Relaxed point defects in RbK3Se4Cu4 (P-3m1)

Each is one defect in a periodic cell, named by the atoms that it adds and removes. Nearby atoms may have rearranged, and its site needn't be the most stable one. Unless it was free, the lattice is the bulk crystal's, which may come from another functional.

One Se vacancy (Cu28K21Rb7Se27, charge +2), loosely relaxed in r2SCAN:
83
Lattice="8.3263 7.2108 0 10.4078 -3.6054 0 4.1631 0 -19.6449" pbc="T T T"
Cu 11.855 -2.751 -17.055
Se 10.343 -1.1 -17.057
Cu 6.84 0.845 -17.062
Cu 10.333 1.263 -17.058
Cu 18.788 1.274 -17.065
Cu 14.561 1.878 -17.056
Se 12.388 2.405 -17.058
Se 16.734 2.414 -17.057
Se 8.343 2.505 -17.06
Cu 12.534 4.768 -17.055
Cu 16.709 4.795 -17.06
Se 10.474 5.928 -17.058
Se 14.581 5.89 -17.057
K 4.171 -0.048 -14.562
K 12.444 0.028 -14.568
K 16.695 0.022 -14.562
K 10.409 3.607 -14.5
K 8.382 -0.04 -14.449
K 18.673 3.581 -14.436
K 14.587 3.675 -14.445
Se 12.498 -2.398 -12.254
Cu 14.57 -1.211 -12.252
Se 6.245 1.209 -12.253
Se 14.563 1.2 -12.257
Cu 6.235 -1.206 -12.158
Cu 10.415 -1.215 -12.165
Se 10.411 1.205 -12.18
Cu 8.322 2.39 -12.181
Cu 12.484 2.382 -12.185
Cu 16.635 2.374 -12.16
Se 8.326 4.805 -12.177
Se 12.489 4.811 -12.185
Cu 10.404 5.994 -12.186
Se 16.652 4.809 -12.129
K 4.162 0.01 -9.779
K 8.326 0.012 -9.759
K 12.5 -0.003 -9.773
K 6.237 3.595 -9.775
K 10.412 3.606 -9.762
K 14.561 3.598 -9.755
K 18.745 3.605 -9.758
Cu 12.499 -2.39 -7.412
Se 6.243 -1.198 -7.414
Se 10.413 -1.199 -7.412
Se 14.571 -1.203 -7.418
Cu 6.251 1.222 -7.41
Cu 10.412 1.227 -7.413
Cu 14.585 1.212 -7.409
Se 8.327 2.402 -7.413
Se 12.495 2.402 -7.411
Se 16.655 2.41 -7.416
Cu 8.331 4.82 -7.413
Cu 12.49 4.829 -7.414
Cu 16.659 4.837 -7.41
Se 10.405 6.008 -7.413
K 4.164 0.008 -5.063
K 6.248 3.611 -5.055
K 10.4 3.601 -5.062
K 14.583 3.606 -5.062
K 8.335 -0.002 -5.046
K 12.48 -0.006 -5.049
K 18.729 3.615 -5.048
Cu 6.243 -1.21 -2.663
Cu 12.478 2.374 -2.666
Se 12.495 4.804 -2.7
Cu 10.412 6.002 -2.66
Se 8.326 -2.4 -2.585
Cu 10.404 -1.228 -2.588
Se 2.076 1.204 -2.588
Se 6.255 1.209 -2.645
Se 10.408 1.194 -2.586
Se 14.571 1.192 -2.648
Cu 4.154 2.374 -2.641
Cu 8.331 2.388 -2.639
Cu 16.653 2.387 -2.632
Se 8.331 4.815 -2.638
Rb 4.213 -0.04 -0.187
Rb 14.509 3.587 -0.199
Rb 10.424 3.67 -0.192
Rb 8.301 0.021 -0.075
Rb 12.514 0.017 -0.083
Rb 6.239 3.609 -0.138
Rb 8.331 7.189 -0.073

One Se vacancy (Cu28K21Rb7Se27, charge +1, atomic moments summing to 0.4 μB), relaxed in r2SCAN:
83
Lattice="8.3263 7.2108 0 10.4078 -3.6054 0 4.1631 0 -19.6449" pbc="T T T"
Cu 12.12 -2.62 -17.053
Se 10.378 -1.152 -17.054
Cu 6.526 0.997 -17.061
Cu 10.353 1.224 -17.059
Cu 18.784 1.195 -17.06
Cu 14.572 1.731 -17.062
Se 20.853 2.342 -17.055
Se 8.323 2.429 -17.058
Se 12.401 2.405 -17.057
Se 16.747 2.4 -17.056
Cu 12.523 4.795 -17.062
Cu 16.703 4.78 -17.055
Se 14.596 5.923 -17.055
K 4.169 0.012 -14.633
K 12.501 -0.005 -14.642
K 16.641 -0.014 -14.638
K 10.406 3.607 -14.555
K 8.351 -0.016 -14.541
K 18.703 3.587 -14.524
K 14.575 3.658 -14.511
Se 12.496 -2.399 -12.245
Cu 6.232 -1.206 -12.193
Cu 10.416 -1.212 -12.201
Cu 14.567 -1.212 -12.242
Se 6.244 1.209 -12.239
Se 10.41 1.205 -12.213
Se 14.566 1.201 -12.246
Cu 8.318 2.393 -12.205
Cu 12.485 2.38 -12.207
Cu 16.639 2.374 -12.198
Se 8.325 4.807 -12.209
Se 12.488 4.812 -12.209
Se 16.654 4.811 -12.178
Cu 10.403 5.997 -12.212
K 4.165 0.005 -9.801
K 8.327 0.009 -9.79
K 12.495 -0.002 -9.796
K 6.243 3.599 -9.797
K 10.409 3.606 -9.792
K 14.568 3.604 -9.787
K 18.74 3.609 -9.79
Cu 12.499 -2.389 -7.413
Se 6.244 -1.198 -7.413
Se 10.413 -1.198 -7.411
Se 14.572 -1.202 -7.415
Cu 6.252 1.223 -7.41
Cu 10.412 1.228 -7.413
Cu 14.586 1.213 -7.408
Se 8.328 2.403 -7.411
Se 12.495 2.404 -7.412
Se 16.655 2.411 -7.413
Cu 8.331 4.821 -7.412
Cu 12.49 4.83 -7.415
Cu 16.66 4.838 -7.409
Se 10.405 6.009 -7.413
K 4.166 0.007 -5.035
K 8.331 0.001 -5.023
K 12.486 -0.001 -5.027
K 6.247 3.61 -5.026
K 10.404 3.605 -5.031
K 14.58 3.606 -5.033
K 18.73 3.613 -5.026
Se 12.495 4.801 -2.653
Se 8.327 -2.4 -2.586
Cu 6.241 -1.213 -2.632
Cu 10.406 -1.226 -2.591
Se 2.079 1.208 -2.594
Se 6.252 1.204 -2.613
Se 10.405 1.197 -2.588
Se 14.573 1.196 -2.618
Cu 4.156 2.379 -2.616
Cu 8.323 2.389 -2.605
Cu 12.481 2.37 -2.634
Cu 16.657 2.388 -2.6
Se 8.335 4.818 -2.617
Cu 10.414 6.007 -2.631
Rb 4.185 -0.017 -0.098
Rb 6.24 3.608 -0.089
Rb 14.544 3.593 -0.118
Rb 10.417 3.654 -0.129
Rb 10.414 -3.585 -0.007
Rb 8.347 -0.004 -0.004
Rb 12.474 -0.01 -0.011

One Cu vacancy (Cu27K21Rb7Se28, charge -1), relaxed in r2SCAN:
83
Lattice="8.3263 7.2108 0 10.4078 -3.6054 0 4.1631 0 -19.6449" pbc="T T T"
Rb 4.161 0.001 -19.618
Rb 8.329 0.002 -19.616
Rb 12.489 0.004 -19.619
Rb 16.656 -0.001 -19.62
Rb 10.405 3.605 -19.614
Rb 14.569 3.606 -19.618
Rb 18.735 3.604 -19.624
Cu 6.246 1.229 -17.051
Cu 12.49 -2.388 -17.038
Se 10.41 -1.198 -17.044
Se 14.566 -1.201 -17.049
Cu 10.421 1.222 -17.024
Cu 14.576 1.22 -17.038
Cu 18.739 1.226 -17.032
Se 8.326 2.409 -17.04
Se 12.491 2.405 -17.038
Se 16.649 2.398 -17.044
Se 20.819 2.406 -17.04
Cu 12.491 4.837 -17.033
Cu 16.665 4.817 -17.04
Se 14.573 6.014 -17.046
K 8.348 -0.009 -14.598
K 10.405 3.608 -14.601
K 14.567 3.629 -14.599
K 18.719 3.594 -14.595
K 16.57 -0.054 -14.506
K 12.577 -0.039 -14.507
K 4.156 0.104 -14.506
Se 12.437 -2.435 -12.232
Cu 6.252 -1.233 -12.236
Cu 10.406 -1.237 -12.232
Se 6.31 1.152 -12.234
Se 10.453 1.202 -12.234
Se 14.569 1.275 -12.233
Cu 8.348 2.336 -12.231
Cu 12.507 2.438 -12.237
Cu 16.655 2.393 -12.227
Se 8.312 4.759 -12.232
Se 12.464 4.848 -12.237
Se 16.658 4.798 -12.234
Cu 10.352 6 -12.235
K 16.569 -0.054 -9.962
K 12.577 -0.038 -9.959
K 4.159 0.105 -9.962
K 8.35 -0.005 -9.871
K 10.41 3.611 -9.869
K 14.563 3.627 -9.867
K 18.715 3.595 -9.865
Cu 12.496 -2.385 -7.431
Se 6.239 -1.193 -7.417
Se 10.412 -1.198 -7.415
Se 14.57 -1.202 -7.417
Cu 6.254 1.228 -7.428
Cu 10.417 1.226 -7.443
Cu 14.581 1.215 -7.44
Se 8.329 2.403 -7.425
Se 12.494 2.404 -7.426
Se 16.652 2.407 -7.417
Cu 8.328 4.817 -7.441
Cu 12.488 4.834 -7.43
Cu 16.656 4.838 -7.418
Se 10.404 6.012 -7.426
K 4.163 0.001 -5.028
K 8.326 0.004 -5.024
K 12.491 0.003 -5.028
K 6.244 3.608 -5.027
K 10.408 3.607 -5.027
K 14.57 3.606 -5.027
K 18.735 3.601 -5.026
Se 8.32 -2.402 -2.589
Cu 6.23 -1.209 -2.59
Cu 10.404 -1.228 -2.586
Se 2.081 1.205 -2.589
Se 6.246 1.207 -2.59
Se 10.403 1.2 -2.589
Se 14.57 1.201 -2.591
Cu 4.157 2.384 -2.592
Cu 8.318 2.391 -2.589
Cu 12.478 2.381 -2.59
Cu 16.65 2.382 -2.588
Se 8.328 4.81 -2.588
Se 12.487 4.806 -2.591
Cu 10.401 5.997 -2.587

One interstitial Se atom (Cu28K21Rb7Se29, charge -2), loosely relaxed in r2SCAN:
85
Lattice="8.3263 7.2108 0 10.4078 -3.6054 0 4.1631 0 -19.6449" pbc="T T T"
Rb 18.738 3.604 -19.6
Rb 8.78 -0.229 -19.518
Rb 16.616 0.503 -19.524
Rb 22.47 3.331 -19.516
Cu 6.259 1.211 -17.736
Se 12.488 2.407 -17.061
Cu 12.517 -2.362 -16.962
Se 14.587 -1.193 -17.014
Cu 10.424 1.23 -16.992
Cu 14.563 1.229 -16.982
Se 8.331 2.401 -17
Cu 12.486 4.814 -16.992
Se 14.566 6.006 -17.011
Se 10.431 -1.213 -16.862
Cu 18.73 1.204 -16.949
Se 16.646 2.433 -16.866
Se 20.788 2.398 -16.869
Cu 16.649 4.83 -16.942
K 16.651 -0.09 -14.678
K 4.233 0.038 -14.68
K 8.255 0.037 -14.675
K 12.514 0.015 -14.62
K 10.408 3.575 -14.618
K 14.549 3.62 -14.613
K 18.731 3.605 -14.571
Se 12.498 -2.404 -12.216
Cu 6.228 -1.222 -12.197
Cu 10.409 -1.217 -12.217
Cu 14.564 -1.212 -12.2
Se 6.239 1.198 -12.191
Se 10.403 1.2 -12.206
Se 14.566 1.202 -12.207
Cu 8.313 2.39 -12.202
Cu 12.48 2.379 -12.193
Cu 16.644 2.378 -12.21
Se 8.324 4.806 -12.2
Se 12.483 4.811 -12.21
Se 16.653 4.811 -12.202
Cu 10.402 5.992 -12.212
K 8.337 0.015 -9.794
K 6.252 3.591 -9.79
K 10.392 3.608 -9.797
K 14.573 3.606 -9.823
K 12.486 -0.08 -9.738
K 4.102 0.03 -9.737
K 18.796 3.644 -9.743
Se 6.267 -1.215 -7.501
Se 12.49 2.432 -7.505
Se 16.627 2.397 -7.501
Cu 12.48 4.832 -7.45
Cu 16.679 4.844 -7.458
Se 10.408 -1.189 -7.433
Se 14.575 -1.207 -7.433
Cu 6.261 1.23 -7.417
Cu 10.406 1.229 -7.421
Cu 14.57 1.197 -7.444
Se 8.33 2.403 -7.362
Cu 8.327 4.807 -7.425
Se 10.399 5.998 -7.433
Cu 12.489 -2.401 -6.741
K 12.456 0.403 -5.051
K 18.391 3.385 -5.058
K 4.54 -0.178 -5.045
K 14.574 3.605 -4.972
K 8.474 -0.05 -4.905
K 6.117 3.507 -4.908
K 10.382 3.776 -4.901
Se 12.495 -2.405 -4.139
Se 8.417 -2.452 -2.565
Cu 6.36 -1.257 -2.554
Se 6.224 1.181 -2.566
Se 10.431 1.193 -2.566
Se 14.494 1.163 -2.562
Cu 16.576 2.316 -2.575
Cu 8.314 2.396 -2.575
Cu 12.453 2.501 -2.563
Se 8.322 4.837 -2.572
Se 12.507 4.894 -2.567
Cu 10.838 -1.464 -2.527
Cu 3.711 2.189 -2.525
Cu 10.392 6.488 -2.529
Se 2.088 1.204 -0.836
Rb 8.498 -0.049 -0.041
Rb 6.101 3.488 -0.039
Rb 10.379 3.792 -0.045

One interstitial Se atom (Cu28K21Rb7Se29, charge -1, atomic moments summing to 0.8 μB), loosely relaxed in r2SCAN:
85
Lattice="8.3263 7.2108 0 10.4078 -3.6054 0 4.1631 0 -19.6449" pbc="T T T"
Rb 18.734 3.606 -19.616
Rb 8.636 -0.153 -19.495
Rb 16.632 0.356 -19.49
Rb 22.6 3.419 -19.496
Cu 6.241 1.21 -17.114
Se 14.568 -1.198 -16.972
Cu 10.433 1.218 -16.969
Cu 14.569 1.23 -16.969
Se 8.329 2.396 -16.963
Se 12.491 2.405 -17.048
Cu 12.48 4.816 -16.977
Se 14.565 6.001 -16.973
Cu 12.499 -2.39 -16.941
Se 10.433 -1.215 -16.877
Cu 18.722 1.216 -16.932
Se 16.644 2.435 -16.882
Se 20.786 2.385 -16.888
Cu 16.658 4.831 -16.929
K 4.188 0.009 -14.602
K 8.3 0.013 -14.595
K 12.507 0.018 -14.587
K 16.65 -0.031 -14.599
K 10.413 3.583 -14.588
K 14.551 3.614 -14.583
K 18.73 3.608 -14.551
Se 12.494 -2.406 -12.208
Cu 6.229 -1.229 -12.182
Cu 10.413 -1.212 -12.199
Cu 14.564 -1.213 -12.194
Se 6.241 1.196 -12.183
Se 10.406 1.203 -12.195
Se 14.565 1.2 -12.198
Cu 8.316 2.39 -12.192
Cu 12.481 2.382 -12.184
Cu 16.641 2.379 -12.192
Se 8.322 4.808 -12.192
Se 12.482 4.806 -12.199
Se 16.656 4.81 -12.193
Cu 10.402 5.986 -12.199
K 12.49 -0.063 -9.767
K 4.115 0.03 -9.766
K 8.34 0.014 -9.81
K 6.25 3.586 -9.806
K 10.387 3.615 -9.813
K 14.573 3.608 -9.84
K 18.788 3.634 -9.769
Se 6.274 -1.215 -7.525
Cu 14.561 1.212 -7.469
Se 12.485 2.441 -7.533
Se 16.625 2.394 -7.527
Cu 12.486 4.84 -7.471
Cu 16.684 4.845 -7.469
Se 10.418 -1.188 -7.432
Se 14.582 -1.199 -7.434
Cu 6.266 1.23 -7.432
Cu 10.406 1.232 -7.444
Se 8.33 2.406 -7.376
Cu 8.329 4.812 -7.438
Se 10.402 6.004 -7.429
Cu 12.506 -2.393 -6.88
K 4.553 -0.199 -5.071
K 12.465 0.435 -5.082
K 18.37 3.376 -5.079
K 14.573 3.609 -4.988
K 8.452 -0.039 -4.933
K 6.144 3.525 -4.935
K 10.387 3.735 -4.932
Se 12.492 -2.406 -4.235
Se 8.407 -2.441 -2.571
Cu 10.791 -1.418 -2.623
Cu 6.341 -1.243 -2.552
Se 6.209 1.193 -2.57
Se 10.421 1.179 -2.57
Se 14.508 1.165 -2.571
Cu 3.774 2.2 -2.625
Cu 16.592 2.332 -2.56
Cu 8.308 2.393 -2.58
Cu 12.452 2.467 -2.554
Se 8.334 4.841 -2.572
Se 12.502 4.878 -2.567
Cu 10.399 6.42 -2.615
Se 2.086 1.195 -1.184
Rb 8.464 -0.043 -0.036
Rb 6.127 3.511 -0.032
Rb 10.381 3.756 -0.036

One interstitial Rb atom (Cu28K21Rb8Se28, charge +1), relaxed in r2SCAN:
85
Lattice="8.3263 7.2108 0 10.4078 -3.6054 0 4.1631 0 -19.6449" pbc="T T T"
Rb 18.724 3.608 -19.617
Rb 6.233 1.166 -19.484
Se 12.485 2.408 -17.066
Cu 12.527 -2.414 -16.978
Se 14.59 -1.202 -17.033
Cu 10.428 1.211 -16.986
Cu 14.57 1.238 -17.003
Cu 18.693 1.214 -16.964
Se 8.322 2.394 -17.032
Cu 12.477 4.826 -16.998
Cu 16.672 4.866 -16.978
Se 14.563 6.027 -17.026
Se 10.459 -1.218 -16.924
Se 20.772 2.368 -16.924
Se 16.633 2.46 -16.943
Cu 6.255 1.23 -16.66
K 12.511 0.012 -14.571
K 10.404 3.58 -14.57
K 14.554 3.622 -14.574
K 4.124 -0.016 -14.547
K 8.361 -0.015 -14.544
K 16.651 0.045 -14.548
K 18.73 3.613 -14.546
Se 12.491 -2.401 -12.205
Cu 6.236 -1.224 -12.214
Cu 10.412 -1.213 -12.201
Cu 14.563 -1.21 -12.207
Se 6.241 1.201 -12.238
Se 10.403 1.206 -12.207
Se 14.563 1.209 -12.209
Cu 8.313 2.393 -12.205
Cu 12.48 2.381 -12.198
Cu 16.643 2.381 -12.204
Se 8.328 4.809 -12.205
Se 12.487 4.803 -12.212
Se 16.653 4.805 -12.207
Cu 10.402 5.989 -12.2
K 4.167 -0.001 -9.824
K 8.322 0.001 -9.826
K 12.486 0 -9.82
K 6.243 3.602 -9.825
K 10.408 3.607 -9.822
K 14.57 3.612 -9.822
K 18.731 3.612 -9.82
Cu 14.578 1.217 -7.452
Cu 12.494 -2.382 -7.439
Se 6.245 -1.198 -7.437
Se 10.408 -1.196 -7.439
Se 14.571 -1.199 -7.443
Cu 6.256 1.23 -7.44
Cu 10.413 1.226 -7.447
Se 8.332 2.403 -7.432
Se 12.49 2.41 -7.44
Se 16.65 2.408 -7.439
Cu 8.33 4.817 -7.447
Cu 12.484 4.826 -7.442
Cu 16.661 4.838 -7.444
Se 10.402 6.011 -7.443
K 4.199 -0.018 -5.11
K 8.34 0.008 -5.068
K 12.488 0.05 -5.106
K 6.238 3.592 -5.072
K 10.396 3.618 -5.07
K 14.572 3.61 -5.081
K 18.697 3.591 -5.108
Se 2.086 1.213 -2.962
Cu 6.29 -1.236 -2.683
Cu 16.623 2.344 -2.688
Cu 12.481 2.429 -2.679
Se 8.341 -2.417 -2.609
Cu 10.426 -1.227 -2.647
Se 6.256 1.201 -2.631
Se 10.408 1.213 -2.63
Se 14.562 1.197 -2.615
Cu 4.152 2.368 -2.648
Cu 8.321 2.389 -2.606
Se 8.332 4.804 -2.641
Se 12.498 4.823 -2.618
Cu 10.404 6.022 -2.64
Rb 4.786 -0.308 -0.016
Rb 8.441 0.012 -0.001
Rb 12.464 0.654 -0.02
Rb 18.128 3.225 -0.022
Rb 6.191 3.506 0.002
Rb 10.346 3.697 0

One interstitial K atom (Cu28K22Rb7Se28, charge +1), relaxed in r2SCAN:
85
Lattice="8.3263 7.2108 0 10.4078 -3.6054 0 4.1631 0 -19.6449" pbc="T T T"
Rb 18.729 3.609 -19.63
K 6.239 1.176 -19.408
Se 14.596 -1.211 -17.078
Se 8.312 2.395 -17.077
Se 12.485 2.406 -17.063
Se 14.566 6.034 -17.078
Cu 12.519 -2.412 -17.003
Se 10.452 -1.212 -16.952
Cu 10.422 1.215 -17.01
Cu 14.57 1.234 -17.014
Cu 18.699 1.222 -16.99
Se 20.781 2.372 -16.954
Se 16.633 2.453 -16.97
Cu 12.482 4.824 -17.012
Cu 16.672 4.86 -17
Cu 6.256 1.224 -16.684
K 4.124 -0.018 -14.563
K 8.363 -0.016 -14.56
K 12.511 0.008 -14.587
K 16.652 0.046 -14.565
K 10.4 3.582 -14.587
K 14.558 3.626 -14.589
K 18.731 3.612 -14.561
Se 6.241 1.2 -12.251
Se 12.492 -2.401 -12.212
Cu 6.238 -1.225 -12.223
Cu 10.413 -1.214 -12.21
Cu 14.565 -1.21 -12.218
Se 10.403 1.207 -12.216
Se 14.566 1.209 -12.219
Cu 8.312 2.394 -12.218
Cu 12.483 2.381 -12.209
Cu 16.645 2.382 -12.218
Se 8.33 4.81 -12.214
Se 12.488 4.804 -12.221
Se 16.655 4.806 -12.215
Cu 10.402 5.99 -12.209
K 4.168 -0.001 -9.825
K 8.322 0 -9.826
K 12.487 0.001 -9.82
K 6.244 3.602 -9.826
K 10.41 3.607 -9.822
K 14.571 3.611 -9.821
K 18.731 3.611 -9.819
Cu 12.495 -2.384 -7.432
Se 6.242 -1.197 -7.428
Se 10.409 -1.197 -7.43
Se 14.57 -1.201 -7.433
Cu 6.254 1.227 -7.428
Cu 10.414 1.227 -7.44
Cu 14.581 1.215 -7.442
Se 8.331 2.402 -7.431
Se 12.492 2.407 -7.431
Se 16.652 2.409 -7.43
Cu 8.33 4.818 -7.441
Cu 12.485 4.827 -7.431
Cu 16.659 4.838 -7.432
Se 10.402 6.011 -7.433
K 4.178 -0.008 -5.081
K 8.339 0.006 -5.061
K 12.485 0.027 -5.08
K 6.241 3.594 -5.065
K 10.395 3.617 -5.064
K 14.573 3.609 -5.076
K 18.718 3.599 -5.08
Se 2.081 1.205 -2.786
Cu 6.281 -1.227 -2.674
Cu 16.624 2.347 -2.678
Cu 12.481 2.425 -2.673
Se 8.334 -2.415 -2.616
Cu 10.417 -1.223 -2.604
Se 6.251 1.205 -2.63
Se 10.408 1.213 -2.629
Se 14.561 1.199 -2.621
Cu 4.149 2.374 -2.606
Cu 8.32 2.385 -2.608
Se 8.329 4.801 -2.637
Se 12.5 4.819 -2.622
Cu 10.406 6.004 -2.599
Rb 4.689 -0.271 -0.031
Rb 8.418 0.015 -0.008
Rb 12.475 0.568 -0.036
Rb 18.217 3.288 -0.038
Rb 6.205 3.526 -0.004
Rb 10.355 3.676 -0.006

One interstitial Cu atom (Cu29K21Rb7Se28, charge +1), relaxed in r2SCAN:
85
Lattice="8.3263 7.2108 0 10.4078 -3.6054 0 4.1631 0 -19.6449" pbc="T T T"
Cu 12.485 -2.362 -17.056
Se 10.426 -1.18 -17.06
Se 14.578 -1.134 -17.051
Cu 4.177 -0.001 -17.106
Cu 10.418 1.224 -17.058
Cu 18.648 1.161 -17.061
Cu 6.277 1.254 -17.05
Cu 14.571 1.328 -17.067
Se 8.343 2.395 -17.06
Se 12.476 2.394 -17.054
Se 16.647 2.409 -17.063
Cu 16.776 4.779 -17.065
Se 20.786 2.37 -17.05
Cu 12.502 4.772 -17.048
Se 14.62 5.976 -17.047
K 8.327 0.003 -14.583
K 12.487 0.006 -14.58
K 16.648 -0.003 -14.575
K 10.404 3.597 -14.58
K 14.57 3.613 -14.573
K 18.744 3.613 -14.577
K 4.165 -0.003 -14.277
Se 12.481 -2.396 -12.161
Cu 10.408 -1.207 -12.2
Cu 14.564 -1.199 -12.158
Se 6.257 1.205 -12.161
Se 10.408 1.206 -12.221
Se 14.565 1.208 -12.215
Cu 8.328 2.391 -12.194
Cu 12.483 2.381 -12.197
Cu 16.645 2.381 -12.219
Se 8.322 4.804 -12.221
Se 12.488 4.797 -12.162
Se 16.663 4.804 -12.222
Cu 10.387 5.983 -12.161
Cu 6.256 -1.237 -12.143
K 4.161 0 -9.773
K 8.336 0.001 -9.787
K 12.481 0.01 -9.783
K 6.253 3.617 -9.787
K 10.401 3.598 -9.787
K 14.579 3.599 -9.784
K 18.722 3.609 -9.787
Cu 12.497 -2.389 -7.415
Se 6.241 -1.198 -7.417
Se 10.41 -1.197 -7.414
Se 14.569 -1.202 -7.419
Cu 6.25 1.224 -7.414
Cu 10.41 1.228 -7.417
Cu 14.584 1.213 -7.416
Se 8.327 2.404 -7.418
Se 12.493 2.405 -7.42
Se 16.652 2.411 -7.412
Cu 8.33 4.82 -7.416
Cu 12.487 4.827 -7.416
Cu 16.656 4.839 -7.411
Se 10.403 6.007 -7.419
K 18.731 3.606 -5.064
K 4.174 -0.003 -5.049
K 8.319 0.01 -5.046
K 12.495 0.015 -5.048
K 6.236 3.597 -5.046
K 10.415 3.6 -5.047
K 14.56 3.61 -5.046
Se 8.311 -2.402 -2.684
Cu 10.397 -1.199 -2.68
Se 2.08 1.211 -2.683
Cu 16.637 2.362 -2.689
Se 8.33 4.789 -2.682
Cu 10.414 5.989 -2.682
Cu 6.226 -1.213 -2.636
Se 6.24 1.199 -2.613
Se 10.407 1.21 -2.622
Se 14.563 1.191 -2.62
Cu 4.156 2.375 -2.635
Cu 8.314 2.371 -2.641
Cu 12.482 2.384 -2.63
Se 12.489 4.804 -2.617
Rb 18.731 3.611 -0.388
Rb 4.159 0.001 -0.063
Rb 8.325 0.006 -0.071
Rb 12.486 -0.002 -0.076
Rb 6.244 3.606 -0.071
Rb 10.4 3.614 -0.076
Rb 14.586 3.612 -0.079

Se in place of one Rb atom (Cu28K21Rb6Se29, charge -1, atomic moments summing to 1.7 μB), relaxed in r2SCAN:
84
Lattice="8.3263 7.2108 0 10.4078 -3.6054 0 4.1631 0 -19.6449" pbc="T T T"
Rb 16.671 -0.099 -19.567
Rb 12.513 -0.023 -19.612
Cu 5.241 0.733 -17.627
Cu 12.629 -2.405 -17.063
Se 10.44 -1.185 -17.088
Cu 10.44 1.224 -17.107
Se 8.425 2.442 -17.099
Se 12.524 2.429 -17.056
Se 16.713 2.441 -17.112
Cu 16.71 4.832 -17.086
Cu 18.788 1.201 -17.034
Cu 14.625 1.298 -17.023
Cu 12.486 4.828 -17.013
Se 20.836 2.415 -16.862
Se 14.58 5.946 -16.908
Se 14.526 -1.043 -16.625
K 16.774 -0.026 -14.665
K 8.287 0.081 -14.735
K 18.761 3.644 -14.652
K 4.187 -0.003 -14.566
K 12.399 0.036 -14.592
K 10.443 3.585 -14.635
K 14.596 3.578 -14.628
Se 12.504 -2.404 -12.2
Cu 6.265 -1.236 -12.228
Cu 10.414 -1.221 -12.227
Cu 14.579 -1.207 -12.24
Se 6.262 1.194 -12.215
Se 10.41 1.198 -12.204
Se 14.583 1.206 -12.224
Cu 8.332 2.387 -12.21
Cu 12.492 2.38 -12.208
Cu 16.661 2.382 -12.235
Se 8.341 4.805 -12.222
Se 12.506 4.802 -12.203
Se 16.674 4.805 -12.25
Cu 10.413 5.989 -12.216
K 4.19 -0.012 -9.826
K 8.342 -0.019 -9.827
K 12.52 -0.023 -9.826
K 6.265 3.581 -9.827
K 10.426 3.592 -9.827
K 14.605 3.593 -9.83
K 18.754 3.592 -9.83
Se 10.436 -1.225 -7.462
Se 16.686 2.372 -7.454
Se 10.447 5.976 -7.456
Cu 12.53 -2.408 -7.425
Se 6.277 -1.23 -7.436
Se 14.601 -1.229 -7.424
Cu 6.284 1.189 -7.424
Cu 10.439 1.201 -7.444
Cu 14.61 1.194 -7.437
Se 8.361 2.379 -7.424
Se 12.515 2.37 -7.443
Cu 8.366 4.791 -7.44
Cu 12.53 4.787 -7.448
Cu 16.687 4.795 -7.429
K 18.82 3.576 -5.105
K 4.197 -0.132 -4.971
K 8.412 0.017 -5.029
K 12.48 -0.002 -4.993
K 6.234 3.546 -5.035
K 14.563 3.519 -5.044
K 10.515 3.632 -4.938
Se 8.326 -2.413 -2.995
Se 2.174 1.175 -2.879
Se 8.299 4.678 -2.818
Cu 6.281 -1.265 -2.658
Cu 16.766 2.443 -2.67
Se 6.282 1.138 -2.577
Se 14.653 1.157 -2.582
Cu 8.392 2.276 -2.589
Cu 4.234 2.388 -2.607
Se 12.612 4.702 -2.559
Se 10.468 1.109 -2.527
Cu 12.555 2.335 -2.526
Cu 10.449 -1.445 -2.277
Cu 8.845 6.754 -1.856
Rb 3.86 0.001 -0.066
Rb 10.383 3.815 -0.092
Se 10.317 -2.774 -0.038
Rb 14.931 3.642 -0.047
Rb 6.386 3.766 0
